Relaxed structures from a DFT study of an O vacancy near the interface of amorphous HfO2 on amorphous InGaZnO4

They can include metastable forms and reference structures, such as a clean host or a free molecule. Learned potentials proposed many of the starting structures, and made any amorphous part.

A periodic cell (Ga20Hf40In20O159Zn20, charge +2), relaxed in r2SCAN:
259
Lattice="11 0 0 0 11 0 0 0 26.3517" pbc="T T T"
O 7.901 0.899 0.042
O 6.046 8.312 0.055
In 1.705 9.234 0.228
O 4.351 5.65 0.409
O 5.172 0.03 0.466
O 3.439 8.21 0.657
Ga 0.912 4.234 0.752
O 10.349 5.445 0.797
In 9.449 2.107 0.935
Zn 5.233 1.96 1.028
O 0.224 7.858 1.103
O 7.628 9.671 1.505
Zn 7.01 7.49 1.592
O 7.19 5.387 1.721
In 4.824 9.518 1.818
In 9.713 9.507 1.843
O 0.764 10.225 1.849
In 1.907 0.98 1.943
O 1.848 5.34 1.978
Zn 7.258 0.494 2.062
O 0.87 2.825 2.079
O 3.687 2.102 2.229
Ga 9.019 5.452 2.223
In 3.653 6.542 2.198
O 6.678 2.368 2.337
O 8.825 7.401 2.288
Ga 0.691 6.741 2.502
O 9.26 0.757 2.618
O 9.246 3.598 2.663
O 5.371 7.706 2.758
Zn 2.933 3.703 2.95
Zn 6.171 4.155 2.885
O 3.209 10.399 2.865
O 2.012 7.797 3.151
O 5.857 10.814 3.405
O 4.497 4.857 3.463
O 10.469 5.886 3.617
Ga 1.605 9.578 3.596
Zn 4.243 0.881 3.746
In 0.115 3.821 3.824
Zn 8.116 2.436 3.87
O 10.35 9.267 3.925
O 1.212 0.608 4.088
O 7.675 5.992 4.546
In 9.131 7.588 4.506
In 10.18 0.364 4.584
O 1.998 4.009 4.64
In 5.807 7.191 4.737
Ga 6.835 10.385 4.876
O 6.748 3.286 5.04
O 3.699 6.856 4.977
O 7.303 8.658 4.992
O 8.159 0.712 5.223
O 10.19 2.636 5.224
O 3.731 1.719 5.395
O 2.036 9.447 5.46
In 3.655 4.843 5.559
Ga 7.256 4.824 5.902
In 1.988 0.664 6.088
Zn 5.401 2.195 6.079
Ga 3.001 8.044 6.149
O 5.638 5.626 6.337
O 5.98 0.129 6.354
O 9.926 7.552 6.462
O 10.939 10.797 6.5
O 4.741 8.547 6.731
Zn 0.382 8.85 6.753
Ga 10.616 3.107 6.954
Ga 7.717 1.045 7.083
O 8.314 4.951 7.417
O 1.816 7.494 7.433
O 0.049 4.816 7.458
Ga 4.841 10.213 7.493
O 0.97 1.976 7.641
O 3.26 4.538 7.585
Ga 9.741 6.154 7.589
O 6.436 2.311 7.727
Zn 5.562 7.036 7.693
O 3.113 10.818 7.721
O 9.161 2.235 7.778
Zn 1.723 5.667 8.066
O 8.438 10.677 8.093
In 10.379 0.474 8.449
O 7.187 7.37 8.672
O 0.559 9.638 8.84
In 7.794 3.528 8.947
O 5.705 10.496 9.077
Zn 1.996 2.383 9.179
Ga 4.207 4.619 9.23
O 4.495 6.52 9.229
O 10.212 6.763 9.332
In 7.536 9.283 9.276
Ga 2.329 10.108 9.264
Zn 5.486 1.493 9.445
O 3.903 2.784 9.587
O 6.081 4.553 10.029
Ga 10.848 8.425 10.048
O 3.602 8.992 9.96
O 2.37 5.502 10.103
O 2.144 0.58 10.314
O 7.166 2.03 10.318
O 10.082 1.036 10.433
In 6.305 6.686 10.504
Ga 3.116 7.243 10.488
O 9.002 4.045 10.627
O 9.245 9.142 10.644
Ga 9.602 5.772 10.778
O 1.276 2.875 10.982
Ga 4.886 9.963 11.034
O 1.341 8.008 11.053
O 6.449 8.868 11.105
O 5.043 0.784 11.315
In 8.315 0.709 11.379
Zn 0.635 0.779 11.574
In 3.379 1.955 11.573
Ga 1.653 4.56 11.606
O 8.146 6.533 11.592
Zn 6.761 3.379 11.729
O 4.521 6.843 11.845
O 10.962 5.334 11.951
O 3.368 4.013 12.233
In 9.904 3.346 12.483
In 8.565 8.536 12.594
O 0.306 10.111 12.569
O 4.152 9.518 12.703
Ga 4.432 5.32 12.827
O 8.023 2.255 12.916
Ga 1.019 8.451 12.921
O 8.079 10.599 13.089
O 6.095 4.526 13.175
O 10.89 1.742 13.34
Zn 5.481 8.345 13.321
O 2.747 1.233 13.414
O 1.929 6.824 13.407
Zn 7.574 5.851 13.519
O 10.356 7.644 13.464
O 1.069 4.086 13.725
O 7.143 7.673 13.794
O 9.246 4.829 13.956
Zn 10.416 10.869 14.012
Zn 3.333 10.479 14.11
Hf 0.167 5.868 14.216
Hf 1.567 2.344 14.54
Hf 7.586 1.041 14.639
O 4.148 5.646 14.637
O 1.873 9.053 14.686
O 5.875 2.319 15.108
Hf 2.993 7.322 15.134
O 4.737 8.336 15.199
Hf 5.286 4.198 15.442
O 9.162 0.041 15.453
O 0.848 0.573 15.58
O 8.689 2.496 15.697
O 6.224 10.903 15.725
O 3.275 2.9 15.798
O 6.969 5.319 15.802
O 1.638 5.943 15.8
Hf 8.773 4.488 16.027
O 3.462 10.835 16.046
O 10.259 5.819 16.168
O 0.484 3.031 16.325
Hf 4.767 1.25 16.55
Hf 10.199 1.37 16.647
O 7.67 8.404 16.577
Hf 5.874 9.07 16.655
Hf 1.425 9.892 16.652
O 10.917 8.386 16.946
O 2.541 7.997 17.076
O 5.268 4.183 17.407
Hf 0.789 6.652 17.479
Hf 2.113 3.283 17.579
O 5.203 7.391 17.796
O 10.543 10.705 17.806
Hf 9.091 8.913 17.86
O 8.356 4.543 17.958
O 6.033 1.438 18.108
Hf 6.623 5.987 18.085
O 3.611 2.063 18.244
O 2.308 10.278 18.348
O 9.424 2.046 18.365
O 2.056 5.08 18.457
O 5.164 9.887 18.487
O 8.044 10.465 18.569
O 1.168 2.05 18.771
O 8.117 7.231 18.831
O 10.613 5.796 19.031
Hf 3.574 8.506 18.974
Hf 5.352 3.134 19.265
Hf 9.772 3.807 19.407
O 1.606 7.651 19.475
Hf 9.651 0.462 19.66
Hf 2.629 0.796 19.717
O 5.825 5.251 19.674
Hf 6.352 0.124 19.776
O 10.006 8.747 19.792
O 6.986 2.609 20.256
O 4.665 1.226 20.407
Hf 1.366 5.682 20.374
Hf 9.243 6.865 20.5
O 0.483 0.099 20.581
O 8.665 4.878 20.588
O 4.208 7.491 20.573
O 3.009 9.842 20.585
O 0.451 3.963 20.728
O 9.671 2.223 20.846
O 4.122 3.753 20.76
O 8.13 0.079 20.953
Hf 0.755 9.056 20.999
O 2.307 1.888 21.429
O 6.012 9.753 21.405
O 0.095 6.901 21.547
Hf 4.618 5.649 21.581
O 8.008 7.623 21.831
Hf 0.415 2.15 21.915
Hf 7.666 3.551 21.939
O 2.497 5.844 21.973
O 6.425 5.135 22.224
Hf 4.17 9.132 22.256
Hf 4.167 2.265 22.355
O 10.141 9.418 22.443
Hf 7.928 9.619 22.384
O 2.04 8.564 22.51
O 4.086 0.123 22.82
O 6.194 2.418 22.919
O 8.684 5.146 23.091
O 5.033 7.283 23.052
O 4.101 4.205 23.21
O 0.639 0.691 23.424
O 8.758 2.617 23.439
Hf 7.215 6.558 23.547
Hf 1.481 6.869 23.458
O 0.435 3.269 23.568
O 7.226 8.607 24.047
O 8.534 10.855 23.986
O 3.29 1.992 24.293
Hf 10.427 10.278 24.342
Hf 9.734 4.184 24.473
O 10.983 5.924 24.491
O 3.917 9.168 24.474
O 6.144 0.184 24.551
Hf 7.241 1.918 24.677
O 2.889 6.283 24.687
O 0.622 8.494 24.848
Hf 4.146 0.133 24.874
O 5.845 5.708 24.858
Hf 1.237 1.882 25.037
Hf 4.019 4.249 25.19
O 8.391 6.348 25.339
Hf 4.553 7.332 25.314
O 5.561 2.938 25.716
Hf 7.312 9.88 25.744
O 8.251 3.489 25.78
O 10.824 0.59 25.873
Hf 10.129 7.15 25.868
O 9.319 9.123 25.89
O 10.802 3.108 26.021
O 2.271 3.584 26.003
O 2.406 0.296 26.122
Zn 6.961 4.895 26.234

A periodic cell (Ga20Hf40In20O159Zn20), relaxed in r2SCAN:
259
Lattice="11 0 0 0 11 0 0 0 26.3517" pbc="T T T"
O 7.912 0.959 0.02
O 6.105 8.312 0.049
In 1.761 9.225 0.245
O 5.186 0.027 0.437
O 4.425 5.639 0.396
O 3.499 8.201 0.639
Ga 0.881 4.279 0.71
O 10.341 5.489 0.799
In 9.531 2.112 0.909
Zn 5.259 1.961 1.019
O 0.271 7.855 1.088
O 7.63 9.727 1.49
Zn 7.024 7.49 1.602
O 7.206 5.402 1.699
In 4.862 9.537 1.826
In 9.717 9.527 1.848
O 0.77 10.227 1.812
In 1.889 0.993 1.914
O 1.866 5.342 1.934
O 0.774 2.805 1.975
Zn 7.306 0.545 2.078
O 3.67 2.113 2.169
Ga 9.026 5.475 2.222
In 3.691 6.547 2.193
O 8.848 7.436 2.247
O 6.68 2.386 2.322
Ga 0.721 6.742 2.497
O 9.304 0.745 2.587
O 9.244 3.613 2.639
O 5.401 7.725 2.755
O 3.212 10.413 2.815
Zn 2.97 3.723 2.904
Zn 6.234 4.172 2.944
O 2.046 7.811 3.114
O 4.518 4.867 3.412
O 5.86 10.837 3.382
O 10.485 5.901 3.6
Ga 1.615 9.589 3.578
Zn 4.24 0.902 3.713
In 0.127 3.813 3.789
Zn 8.158 2.465 3.891
O 10.399 9.263 3.908
O 1.221 0.619 4.049
O 7.707 6.018 4.508
In 9.171 7.601 4.517
In 10.194 0.363 4.581
O 2.013 4.033 4.567
In 5.836 7.243 4.752
O 3.723 6.852 4.936
O 7.351 8.7 4.949
Ga 6.847 10.419 4.86
O 6.746 3.348 4.984
O 8.165 0.754 5.184
O 10.189 2.637 5.191
O 3.733 1.75 5.348
O 2.081 9.461 5.423
In 3.707 4.828 5.512
Ga 7.289 4.86 5.886
In 2.013 0.672 6.063
Zn 5.393 2.239 6.067
Ga 3.038 8.049 6.109
O 5.981 0.161 6.325
O 5.681 5.677 6.325
O 9.955 7.557 6.477
O 10.973 10.781 6.479
O 4.783 8.562 6.683
Zn 0.419 8.845 6.767
Ga 10.627 3.108 6.93
Ga 7.723 1.073 7.067
O 0.08 4.82 7.408
O 8.339 4.971 7.404
O 1.859 7.498 7.396
O 3.308 4.526 7.537
Ga 4.872 10.223 7.476
O 0.99 1.978 7.594
Ga 9.773 6.156 7.609
O 6.445 2.346 7.694
Zn 5.619 7.078 7.696
O 3.136 10.819 7.701
O 9.176 2.251 7.77
Zn 1.763 5.657 7.979
O 8.448 10.659 8.002
In 10.38 0.451 8.422
O 7.217 7.408 8.706
O 0.586 9.597 8.84
In 7.815 3.564 8.939
Zn 2.017 2.358 9.135
O 5.713 10.507 9.074
Ga 4.259 4.647 9.166
O 4.5 6.566 9.203
Ga 2.352 10.114 9.242
In 7.571 9.331 9.31
Zn 5.476 1.498 9.426
O 10.263 6.687 9.376
O 3.909 2.82 9.601
O 6.079 4.602 10.007
O 2.392 5.511 10.021
O 3.607 9.018 10.002
Ga 10.891 8.374 10.058
O 2.139 0.58 10.295
O 7.117 2.106 10.29
O 10.049 0.982 10.397
In 6.295 6.711 10.519
Ga 3.132 7.254 10.48
O 9.289 9.077 10.649
O 8.978 4.033 10.722
Ga 9.614 5.748 10.847
O 1.284 2.857 10.939
O 1.367 7.958 11.102
Ga 4.894 9.965 11.075
O 6.45 8.856 11.151
In 8.229 0.719 11.31
O 5.039 0.788 11.326
Ga 1.625 4.571 11.42
Zn 0.592 0.71 11.525
In 3.369 1.979 11.55
O 8.139 6.519 11.637
Zn 6.761 3.448 11.706
O 4.473 6.813 11.85
O 0.01 5.283 12.028
O 3.158 4.029 12.411
In 9.83 3.345 12.626
In 8.54 8.507 12.56
O 0.331 10.098 12.631
O 4.184 9.514 12.769
O 7.925 2.245 12.911
Ga 4.319 5.33 12.878
Ga 1.013 8.438 12.961
O 8.104 10.594 13.083
O 6.051 4.584 13.161
O 2.698 1.15 13.327
O 10.772 1.613 13.269
Zn 5.502 8.378 13.432
O 1.944 6.831 13.507
O 10.343 7.633 13.46
Zn 7.576 5.895 13.568
Zn 10.091 10.805 13.847
O 7.163 7.715 13.887
O 9.167 4.873 14.028
O 0.673 3.938 14.112
Zn 3.338 10.445 14.168
Hf 0.187 5.892 14.271
Hf 1.478 2.158 14.443
Hf 7.435 1.036 14.606
O 4.199 5.664 14.723
O 1.842 9.062 14.775
O 5.677 2.286 14.939
Hf 3.008 7.332 15.235
O 4.732 8.4 15.326
Hf 5.495 4.256 15.364
O 9.022 0.003 15.452
O 8.482 2.464 15.681
O 0.731 0.829 15.816
O 6.121 10.918 15.763
O 2.809 2.766 15.851
O 1.661 5.926 15.876
O 7.064 5.29 15.964
Hf 9.028 4.414 16.117
O 3.318 10.937 16.065
O 10.256 6.002 16.163
Hf 4.624 1.396 16.535
Hf 9.925 1.312 16.717
Hf 1.36 9.969 16.693
Hf 5.915 9.095 16.787
O 7.597 8.077 16.869
O 10.772 3.363 16.983
O 2.516 8.011 17.141
O 10.908 8.408 17.061
O 4.992 3.703 17.155
Hf 0.788 6.676 17.532
Hf 1.888 3.248 17.606
O 10.454 10.681 17.818
O 5.196 7.394 17.859
O 8.435 4.577 17.967
Hf 6.889 6.155 18.045
O 5.886 1.381 18.09
Hf 9.095 8.8 18.06
O 3.395 2.057 18.316
O 2.224 10.279 18.395
O 9.129 1.846 18.465
O 2.066 5.027 18.494
O 5.105 9.872 18.547
O 7.917 10.321 18.577
O 0.927 2.086 18.912
Hf 3.599 8.469 18.988
O 10.653 5.834 19.117
O 8.259 7.154 19.131
Hf 5.257 3.123 19.172
Hf 9.952 3.603 19.217
O 5.902 5.102 19.383
O 1.617 7.638 19.535
Hf 9.695 0.318 19.736
Hf 6.337 0.185 19.799
Hf 2.564 0.763 19.793
O 10.038 9.003 19.885
O 6.844 2.397 20.229
O 4.566 1.195 20.419
O 8.698 4.588 20.423
Hf 1.416 5.66 20.384
O 4.237 7.431 20.581
O 3.022 9.808 20.608
O 0.567 0.101 20.671
O 9.703 2.147 20.824
O 4.156 3.791 20.752
O 0.419 4 20.776
Hf 9.281 6.46 20.842
O 8.122 0.079 20.969
Hf 0.782 9.044 21.03
O 6.013 9.78 21.439
O 2.305 1.967 21.453
Hf 4.653 5.636 21.609
O 0.153 6.905 21.623
Hf 7.657 3.428 21.757
O 8.026 7.668 21.817
Hf 0.408 2.188 21.919
O 2.538 5.835 22.003
O 6.537 5.121 22.123
Hf 4.171 2.27 22.341
Hf 4.201 9.141 22.267
Hf 7.955 9.623 22.386
O 10.161 9.439 22.517
O 2.087 8.57 22.559
O 4.049 0.135 22.826
O 8.939 5.385 22.774
O 6.196 2.386 22.882
O 5.095 7.271 23.041
O 4.174 4.229 23.202
O 8.742 2.754 23.349
O 0.635 0.735 23.446
O 0.439 3.329 23.546
Hf 7.274 6.583 23.501
Hf 1.544 6.874 23.477
O 8.546 10.92 23.988
O 7.259 8.616 24.058
O 3.315 2.045 24.298
Hf 9.69 4.329 24.405
Hf 10.438 10.321 24.37
O 6.147 0.224 24.539
O 3.997 9.17 24.467
Hf 7.28 1.949 24.63
O 0.085 5.944 24.551
O 2.966 6.274 24.691
O 5.924 5.727 24.83
Hf 4.145 0.153 24.87
O 0.644 8.529 24.869
Hf 1.221 1.96 25.017
Hf 4.014 4.264 25.18
O 8.526 6.237 25.154
Hf 4.635 7.335 25.306
O 5.585 2.982 25.718
O 8.233 3.546 25.676
Hf 7.307 9.934 25.749
O 10.806 0.695 25.894
O 10.76 3.225 25.922
Hf 10.167 7.19 25.865
O 9.321 9.142 25.883
O 2.264 3.624 25.986
O 2.396 0.301 26.078
Zn 6.841 4.785 26.277

A periodic cell (Ga20Hf40In20O159Zn20), relaxed in r2SCAN:
259
Lattice="11 0 0 0 11 0 0 0 26.3517" pbc="T T T"
O 6.036 8.33 0.048
In 1.642 9.36 0.185
O 5.262 0.029 0.441
O 4.357 5.682 0.398
O 3.38 8.265 0.622
Ga 0.816 4.202 0.774
O 10.272 5.415 0.782
Zn 5.248 1.96 1.047
In 9.034 2.378 1.066
O 0.207 7.907 1.083
O 7.674 9.735 1.455
Zn 7.01 7.588 1.618
O 7.178 5.444 1.752
In 4.766 9.553 1.787
In 9.743 9.576 1.825
O 1.822 5.412 1.895
O 0.792 10.262 1.901
In 1.914 1.04 2.008
Zn 7.268 0.478 2.149
O 6.871 2.432 2.116
O 0.969 2.924 2.18
In 3.657 6.563 2.208
O 3.748 2.129 2.266
Ga 8.991 5.556 2.309
O 8.829 7.476 2.265
Ga 0.722 6.81 2.481
O 9.237 0.849 2.657
O 5.36 7.772 2.747
O 9.248 3.722 2.773
Zn 2.917 3.743 2.935
Zn 6.22 4.127 2.917
O 3.227 10.442 2.897
O 2.046 7.841 3.147
O 4.516 4.87 3.407
O 5.868 10.869 3.422
O 10.499 5.991 3.618
Ga 1.63 9.61 3.621
Zn 4.241 0.903 3.8
In 0.14 3.926 3.896
O 10.362 9.311 3.914
Zn 8.271 2.47 4.04
O 1.231 0.644 4.119
O 7.73 6.04 4.492
In 9.164 7.659 4.533
In 10.202 0.37 4.61
O 2.028 4.102 4.645
In 5.825 7.243 4.73
O 6.739 3.346 4.932
Ga 6.838 10.43 4.909
O 3.724 6.866 4.961
O 7.322 8.706 4.97
O 10.17 2.679 5.229
O 8.175 0.74 5.26
O 3.717 1.773 5.413
O 2.062 9.464 5.473
In 3.731 4.842 5.552
Ga 7.3 4.863 5.847
In 2.001 0.694 6.132
Zn 5.39 2.251 6.091
Ga 3.03 8.048 6.146
O 5.699 5.676 6.308
O 5.971 0.163 6.372
O 9.956 7.603 6.479
O 10.965 10.819 6.526
O 4.773 8.559 6.725
Zn 0.424 8.878 6.802
Ga 10.611 3.126 6.981
Ga 7.724 1.068 7.123
O 0.086 4.846 7.404
O 8.357 4.968 7.361
O 1.856 7.512 7.445
Ga 4.864 10.216 7.518
O 3.314 4.566 7.583
Ga 9.776 6.179 7.578
O 0.975 2.006 7.665
O 6.447 2.367 7.692
Zn 5.608 7.054 7.703
O 3.139 10.834 7.746
O 9.17 2.255 7.806
Zn 1.76 5.67 8.036
O 8.464 10.674 8.071
In 10.387 0.49 8.489
O 7.233 7.376 8.689
In 7.789 3.595 8.925
O 0.598 9.645 8.867
O 5.728 10.514 9.104
Zn 1.973 2.387 9.23
Ga 4.213 4.639 9.243
O 4.519 6.56 9.238
O 10.297 6.744 9.321
In 7.588 9.293 9.306
Ga 2.366 10.124 9.287
Zn 5.473 1.515 9.431
O 3.89 2.791 9.614
O 6.068 4.575 10.046
O 3.636 9.02 10.01
O 2.422 5.489 10.111
Ga 10.913 8.399 10.059
O 2.15 0.587 10.349
O 7.154 2.081 10.259
O 10.067 1.038 10.485
In 6.332 6.689 10.518
Ga 3.156 7.253 10.504
O 9.079 4.046 10.569
O 9.308 9.089 10.657
Ga 9.667 5.767 10.764
O 1.245 2.868 11.038
O 1.398 7.997 11.094
O 6.486 8.845 11.141
Ga 4.941 9.976 11.06
In 8.214 0.659 11.309
O 5.093 0.806 11.353
Zn 0.62 0.692 11.597
In 3.399 1.946 11.597
Ga 1.68 4.555 11.596
O 8.196 6.496 11.59
Zn 6.715 3.343 11.709
O 4.538 6.846 11.88
O 0.012 5.341 11.963
O 3.369 4.001 12.286
In 9.895 3.27 12.395
In 8.586 8.479 12.569
O 0.321 10.08 12.647
Ga 4.44 5.32 12.846
O 4.247 9.545 12.753
O 7.946 2.211 12.872
Ga 1.051 8.428 12.96
O 6.148 4.555 13.147
O 8.133 10.553 13.096
O 2.622 1.143 13.353
O 10.714 1.643 13.372
O 1.994 6.79 13.441
Zn 5.535 8.32 13.359
Zn 7.706 5.817 13.506
O 10.392 7.608 13.472
O 1.015 4.006 13.769
O 7.192 7.615 13.82
Zn 10.133 10.776 13.911
O 9.295 4.744 13.968
Zn 3.363 10.453 14.138
Hf 0.225 5.838 14.197
Hf 1.422 2.196 14.472
Hf 7.463 1 14.587
O 4.239 5.59 14.692
O 1.916 9.01 14.714
O 5.682 2.233 14.865
Hf 3.05 7.263 15.176
O 4.761 8.34 15.239
Hf 5.546 4.186 15.307
O 9.026 10.936 15.489
O 0.737 0.631 15.724
O 8.453 2.392 15.712
O 6.137 10.922 15.745
O 2.857 2.659 15.831
O 1.687 5.883 15.825
O 7.135 5.22 15.908
Hf 9.091 4.321 16.054
O 10.297 5.932 16.111
O 3.4 10.848 16.067
O 10.99 3.171 16.443
Hf 4.641 1.385 16.515
Hf 1.441 9.91 16.631
Hf 9.993 1.27 16.681
O 7.607 8.261 16.692
Hf 5.861 9.113 16.712
O 10.937 8.409 16.958
O 5.014 3.625 17.084
O 2.56 7.964 17.094
Hf 0.8 6.66 17.465
Hf 1.916 3.235 17.55
O 5.223 7.362 17.777
O 8.587 4.56 17.924
Hf 6.868 6.136 17.881
Hf 9.105 8.906 17.894
O 10.447 10.673 17.874
O 5.888 1.351 18.099
O 3.403 2.041 18.3
O 9.236 1.956 18.422
O 2.047 5.024 18.439
O 2.243 10.25 18.369
O 5.128 9.819 18.559
O 7.968 10.399 18.599
O 0.913 2.1 18.799
O 8.213 7.221 18.89
O 10.667 5.795 19.048
Hf 3.596 8.426 18.968
Hf 5.293 3.117 19.162
O 6.029 5.005 19.168
Hf 9.861 3.719 19.357
O 1.602 7.626 19.474
Hf 9.615 0.421 19.709
Hf 2.534 0.76 19.737
Hf 6.293 0.155 19.801
O 10.021 8.715 19.793
O 6.875 2.466 20.249
Hf 1.409 5.657 20.349
O 4.55 1.192 20.418
O 8.712 4.786 20.547
Hf 9.293 6.765 20.547
O 4.152 7.288 20.502
O 0.492 0.075 20.581
O 3 9.788 20.593
O 4.163 3.831 20.729
O 0.444 3.983 20.777
O 9.642 2.204 20.878
O 8.082 0.055 20.976
Hf 0.765 9.021 20.968
O 2.251 1.943 21.409
O 5.957 9.725 21.418
O 0.113 6.874 21.559
Hf 4.505 5.643 21.73
O 8.012 7.581 21.818
Hf 7.628 3.508 21.862
Hf 0.371 2.19 21.954
O 2.42 5.782 22.04
O 6.41 5.165 22.076
Hf 4.104 2.273 22.321
Hf 4.12 9.187 22.295
O 10.153 9.352 22.377
Hf 7.884 9.566 22.358
O 2.029 8.541 22.526
O 4.049 0.152 22.822
O 6.117 2.458 22.88
O 8.649 5.114 23.068
O 4.938 7.308 23.062
O 4.046 4.196 23.247
O 0.551 0.701 23.395
O 8.656 2.625 23.453
Hf 7.19 6.538 23.507
Hf 1.421 6.851 23.479
O 0.344 3.258 23.634
O 8.532 10.741 23.933
O 7.137 8.577 24.014
O 3.156 1.97 24.232
Hf 10.416 10.173 24.264
O 6.136 0.211 24.486
Hf 9.662 4.179 24.507
O 10.936 5.882 24.505
O 3.893 9.239 24.495
Hf 7.115 1.996 24.677
O 2.863 6.285 24.702
O 5.797 5.718 24.805
O 0.597 8.415 24.826
Hf 4.15 0.209 24.892
Hf 1.174 1.799 25.069
Hf 3.915 4.288 25.229
O 8.362 6.348 25.29
Hf 4.524 7.383 25.312
O 5.398 2.868 25.663
Hf 7.313 9.92 25.701
O 0.071 0.241 25.835
O 8.098 3.586 25.782
O 9.275 9.067 25.825
Hf 10.102 7.142 25.881
O 2.161 3.589 25.986
O 10.662 2.934 26.114
O 2.527 0.409 26.234
O 7.949 0.926 26.257
Zn 6.916 5.095 26.258
